Relaxed structures from a DFT study of the step O-H* + Hf(NEtMe)4 → O-Hf(NEtMe)3* + HNEtMe on Si(100)-(2×1), with one OH and one H on each dimer, and every OH on the same side of the row

They can include metastable forms, forms that only their symmetry keeps from distorting, and reference structures, such as a clean host or a free molecule. Many lattices were held, and may come from another functional. Learned potentials proposed many of the starting structures, and made any amorphous part.

A slab (9 C, 47 H, 1 Hf, 3 N, 4 O and 56 Si atoms), relaxed in r2SCAN+rVV10 with the first 32 atoms held:
120
Lattice="10.8715 0 0 0 10.8715 0 0 0 26" pbc="T T F"
H 0.806 0.806 4.755
H 6.239 0.804 4.75
H 1.912 1.912 4.755
H 7.35 1.914 4.75
H 3.524 3.524 4.755
H 8.957 3.522 4.75
H 4.63 4.63 4.755
H 10.068 4.632 4.75
H 0.804 6.239 4.75
H 6.242 6.242 4.755
H 7.348 7.348 4.755
H 1.914 7.35 4.75
H 3.522 8.957 4.75
H 8.959 8.959 4.755
H 4.632 10.068 4.75
H 10.066 10.066 4.755
Si 0 0 5.678
Si 5.436 0 5.678
Si 2.718 2.718 5.678
Si 8.154 2.718 5.678
Si 0 5.436 5.678
Si 5.436 5.436 5.678
Si 2.718 8.154 5.678
Si 8.154 8.154 5.678
Si 4.077 1.359 7.037
Si 9.513 1.359 7.037
Si 1.359 4.077 7.037
Si 6.795 4.077 7.037
Si 4.077 6.795 7.037
Si 9.513 6.795 7.037
Si 1.359 9.513 7.037
Si 6.795 9.513 7.037
Si 8.134 0.023 8.392
Si 5.458 2.696 8.393
Si 10.848 2.739 8.394
Si 8.181 5.407 8.39
Si 2.696 5.459 8.391
Si 0.023 8.132 8.392
Si 5.412 8.176 8.389
Si 2.732 10.857 8.396
Si 1.346 1.36 9.685
Si 4.074 4.075 9.669
Si 6.798 6.789 9.655
Si 9.517 9.515 9.67
Si 6.802 1.363 9.826
Si 9.513 4.069 9.834
Si 1.358 6.791 9.826
Si 4.076 9.518 9.819
Si 2.715 2.722 10.995
Si 5.458 5.42 10.976
Si 8.164 8.137 10.968
Si 10.867 10.862 11.014
Si 8.165 2.702 11.242
Si 0.007 5.425 11.226
Si 2.721 8.156 11.211
Si 5.446 10.87 11.211
Si 4.161 6.724 12.432
Si 6.877 9.431 12.44
Si 9.578 1.272 12.517
Si 4.017 1.426 12.455
Si 1.427 4.008 12.498
Si 6.734 4.137 12.48
Si 9.448 6.856 12.459
Si 1.299 9.567 12.484
Si 2.239 0.496 13.671
Si 0.52 2.199 13.72
Si 4.912 3.232 13.664
Si 3.23 4.962 13.676
Si 7.654 5.943 13.676
Si 5.937 7.651 13.666
Si 10.369 8.64 13.681
Si 8.629 10.332 13.73
H 2.634 0.158 15.073
H 5.22 2.876 15.079
H 8.024 5.593 15.084
H 10.729 8.23 15.072
O 2.832 5.442 15.223
O 5.424 8.056 15.204
O 0.13 2.558 15.269
O 8.043 10.577 15.254
H 3.38 6.158 15.566
H 5.977 8.712 15.645
H 8.108 2.965 15.681
H 8.424 0.386 15.873
H 6.784 1.937 16.194
H 10.664 10.546 16.217
H 10.506 5.91 16.524
C 7.632 2.526 16.572
H 1.353 9.852 16.655
H 6.389 4.256 16.925
Hf 10.58 2.169 17.144
H 1.56 4.451 17.074
H 1.018 6.849 17.091
C 0.434 10.286 17.075
N 8.592 1.61 17.205
C 0.263 6.119 17.394
C 7.12 3.649 17.466
H 10.776 9.492 17.625
H 7.118 0.222 17.818
H 7.94 4.302 17.777
N 0.702 0.578 17.907
C 0.929 4.838 17.885
C 7.983 0.766 18.226
H 10.513 6.578 18.167
N 10.862 3.799 18.294
H 6.628 3.258 18.361
H 8.71 0.029 18.578
H 2.559 10.744 18.558
H 1.608 5.064 18.725
C 1.618 0.261 18.983
H 7.634 1.335 19.098
H 2.348 2.274 19.3
C 10.183 4.068 19.543
H 9.549 4.965 19.504
H 1.202 10.31 19.591
H 9.531 3.229 19.813
C 1.915 1.451 19.875
H 1.004 1.821 20.351
H 0.033 4.207 20.364
H 2.622 1.17 20.66

A slab (9 C, 47 H, 1 Hf, 3 N, 4 O and 56 Si atoms), relaxed in rev-vdW-DF2 with the first 32 atoms held:
120
Lattice="10.8715 0 0 0 10.8715 0 0 0 26" pbc="T T F"
H 0.806 0.806 4.755
H 6.239 0.804 4.75
H 1.912 1.912 4.755
H 7.35 1.914 4.75
H 3.524 3.524 4.755
H 8.957 3.522 4.75
H 4.63 4.63 4.755
H 10.068 4.632 4.75
H 0.804 6.239 4.75
H 6.242 6.242 4.755
H 7.348 7.348 4.755
H 1.914 7.35 4.75
H 3.522 8.957 4.75
H 8.959 8.959 4.755
H 4.632 10.068 4.75
H 10.066 10.066 4.755
Si 0 0 5.678
Si 5.436 0 5.678
Si 2.718 2.718 5.678
Si 8.154 2.718 5.678
Si 0 5.436 5.678
Si 5.436 5.436 5.678
Si 2.718 8.154 5.678
Si 8.154 8.154 5.678
Si 4.077 1.359 7.037
Si 9.513 1.359 7.037
Si 1.359 4.077 7.037
Si 6.795 4.077 7.037
Si 4.077 6.795 7.037
Si 9.513 6.795 7.037
Si 1.359 9.513 7.037
Si 6.795 9.513 7.037
Si 8.134 0.023 8.403
Si 5.457 2.696 8.405
Si 10.847 2.739 8.406
Si 8.182 5.407 8.401
Si 2.696 5.458 8.403
Si 0.022 8.132 8.403
Si 5.412 8.176 8.4
Si 2.73 10.86 8.409
Si 1.345 1.363 9.711
Si 4.072 4.075 9.694
Si 6.798 6.79 9.676
Si 9.517 9.516 9.692
Si 6.802 1.364 9.845
Si 1.357 6.79 9.845
Si 4.076 9.519 9.837
Si 9.513 4.069 9.854
Si 2.711 2.725 11.035
Si 5.461 5.418 11.008
Si 8.163 8.137 11.002
Si 10.866 10.861 11.048
Si 5.444 -0.001 11.238
Si 2.721 8.156 11.236
Si 8.165 2.703 11.27
Si 0.006 5.424 11.256
Si 4.018 1.424 12.497
Si 6.737 4.136 12.524
Si 4.16 6.727 12.466
Si 9.449 6.854 12.499
Si 6.874 9.435 12.481
Si 1.302 9.565 12.523
Si 9.574 1.274 12.561
Si 1.421 4.014 12.552
Si 2.244 0.49 13.727
Si 4.914 3.228 13.718
Si 3.232 4.971 13.729
Si 7.658 5.943 13.732
Si 5.932 7.654 13.714
Si 10.374 8.635 13.731
Si 0.517 2.195 13.776
Si 8.628 10.331 13.781
H 2.648 0.137 15.137
H 5.225 2.859 15.142
H 8.037 5.587 15.149
H 10.744 8.214 15.128
O 0.109 2.547 15.341
O 2.842 5.473 15.29
O 5.39 8.058 15.262
O 8.024 10.567 15.318
H 3.403 6.2 15.619
H 5.946 8.717 15.718
H 8.067 2.951 15.787
H 8.412 0.37 15.956
H 6.743 1.906 16.318
H 10.651 10.488 16.347
H 10.435 5.93 16.641
C 7.599 2.507 16.689
H 1.38 9.833 16.765
H 6.335 4.235 17.043
H 1.531 4.468 17.132
Hf 10.572 2.162 17.229
H 0.98 6.871 17.172
C 0.452 10.259 17.199
N 8.576 1.594 17.313
C 0.227 6.136 17.499
C 7.081 3.631 17.587
H 10.823 9.46 17.785
H 7.901 4.3 17.895
H 7.102 0.208 17.974
N 0.714 0.576 18.006
C 0.909 4.848 17.964
H 10.498 6.598 18.299
C 7.989 0.754 18.357
N 10.853 3.797 18.386
H 6.591 3.238 18.493
H 2.592 10.754 18.645
H 8.727 0.008 18.698
H 1.611 5.072 18.798
C 1.651 0.288 19.079
H 7.663 1.332 19.244
H 2.402 2.313 19.347
C 10.18 4.061 19.645
H 9.517 4.949 19.605
H 1.241 10.343 19.717
C 1.972 1.495 19.947
H 9.55 3.202 19.936
H 1.068 1.881 20.445
H 0.042 4.231 20.461
H 2.699 1.218 20.726

A slab (9 C, 47 H, 1 Hf, 3 N, 4 O and 56 Si atoms), relaxed in PBEsol with the first 32 atoms held:
120
Lattice="10.8715 0 0 0 10.8715 0 0 0 26" pbc="T T F"
H 0.806 0.806 4.755
H 6.239 0.804 4.75
H 1.912 1.912 4.755
H 7.35 1.914 4.75
H 3.524 3.524 4.755
H 8.957 3.522 4.75
H 4.63 4.63 4.755
H 10.068 4.632 4.75
H 0.804 6.239 4.75
H 6.242 6.242 4.755
H 7.348 7.348 4.755
H 1.914 7.35 4.75
H 3.522 8.957 4.75
H 8.959 8.959 4.755
H 4.632 10.068 4.75
H 10.066 10.066 4.755
Si 0 0 5.678
Si 5.436 0 5.678
Si 2.718 2.718 5.678
Si 8.154 2.718 5.678
Si 0 5.436 5.678
Si 5.436 5.436 5.678
Si 2.718 8.154 5.678
Si 8.154 8.154 5.678
Si 4.077 1.359 7.037
Si 9.513 1.359 7.037
Si 1.359 4.077 7.037
Si 6.795 4.077 7.037
Si 4.077 6.795 7.037
Si 9.513 6.795 7.037
Si 1.359 9.513 7.037
Si 6.795 9.513 7.037
Si 8.132 0.024 8.391
Si 5.457 2.695 8.394
Si 10.847 2.741 8.393
Si 8.182 5.407 8.391
Si 2.694 5.46 8.39
Si 0.023 8.13 8.392
Si 5.411 8.178 8.388
Si 2.733 10.858 8.397
Si 1.345 1.363 9.687
Si 4.069 4.075 9.669
Si 6.799 6.794 9.655
Si 9.516 9.516 9.669
Si 6.802 1.362 9.825
Si 9.515 4.07 9.835
Si 1.356 6.788 9.826
Si 4.077 9.519 9.818
Si 2.712 2.722 11.005
Si 5.459 5.419 10.971
Si 8.166 8.139 10.976
Si 10.867 10.862 11.013
Si 8.17 2.699 11.236
Si 0.01 5.421 11.231
Si 2.722 8.152 11.204
Si 5.449 10.867 11.21
Si 4.157 6.721 12.426
Si 6.88 9.436 12.449
Si 9.577 1.268 12.517
Si 4.022 1.422 12.453
Si 1.423 4.003 12.515
Si 6.739 4.134 12.466
Si 9.453 6.856 12.46
Si 1.301 9.563 12.473
Si 2.239 0.49 13.66
Si 0.519 2.181 13.73
Si 4.921 3.231 13.654
Si 3.238 4.956 13.678
Si 7.649 5.943 13.661
Si 5.936 7.646 13.656
Si 10.369 8.649 13.675
Si 8.633 10.338 13.746
H 2.629 0.136 15.075
H 5.255 2.873 15.08
H 8.01 5.586 15.084
H 10.743 8.238 15.078
O 2.855 5.44 15.24
O 5.419 8.036 15.208
O 0.123 2.509 15.299
O 8.064 10.586 15.28
H 3.419 6.17 15.558
H 5.986 8.697 15.647
H 8.058 3.008 15.833
H 8.431 0.413 15.929
H 6.748 1.901 16.251
H 10.677 10.521 16.296
C 7.591 2.48 16.691
H 1.429 9.915 16.708
H 10.253 6.108 16.91
H 1.404 4.612 17.042
C 0.485 10.301 17.15
N 8.572 1.536 17.241
Hf 10.557 2.152 17.175
H 6.31 4.156 17.164
H 0.86 6.978 17.39
C 7.044 3.507 17.67
C 0.134 6.211 17.71
H 0.007 9.47 17.714
H 7.111 0.135 17.875
N 0.699 0.599 17.982
C 0.842 4.885 17.957
H 7.852 4.147 18.064
C 8.009 0.663 18.26
N 10.828 3.789 18.321
H 6.531 3.031 18.523
H 10.5 6.588 18.615
H 2.586 10.847 18.649
H 8.75 10.773 18.556
H 1.604 5.018 18.76
C 1.611 0.319 19.067
H 7.703 1.208 19.177
H 2.228 2.37 19.431
C 10.176 3.959 19.6
H 9.487 4.829 19.626
H 1.224 10.328 19.657
H 9.572 3.066 19.856
C 1.839 1.5 19.987
H 0.049 4.1 20.414
H 0.9 1.809 20.478
H 2.565 1.238 20.775
